Relaxed crystal structures

CaZnSb (P-6m2), relaxed in r2SCAN:
{"group": "P-6m2", "cell": {"a": 4.454, "c": 8.77}, "sites": [["Ca", "1a", 0, 0, 0], ["Ca", "1b", 0, 0, 0.5], ["Zn", "2h", "1/3", "2/3", 0.3433], ["Sb", "2i", "2/3", "1/3", 0.2376]]}

LaAuZn (P63/mmc), relaxed in r2SCAN:
{"group": "P6_3/mmc", "cell": {"a": 4.617, "c": 7.568}, "sites": [["La", "2a", 0, 0, 0], ["Zn", "2c", "1/3", "2/3", 0.25], ["Au", "2d", "1/3", "2/3", 0.75]]}

LaZnSb (P4/nmm), relaxed in r2SCAN:
{"group": "P4/nmm", "origin": 2, "cell": {"a": 4.767, "c": 6.915}, "sites": [["La", "2c", 0.25, 0.25, 0.2971], ["Zn", "2a", 0.75, 0.25, 0], ["Sb", "2c", 0.25, 0.25, 0.7586]]}

LaZnGe (P63/mmc), relaxed in r2SCAN:
{"group": "P6_3/mmc", "cell": {"a": 4.256, "c": 8.854}, "sites": [["La", "2a", 0, 0, 0], ["Zn", "2c", "1/3", "2/3", 0.25], ["Ge", "2d", "1/3", "2/3", 0.75]]}
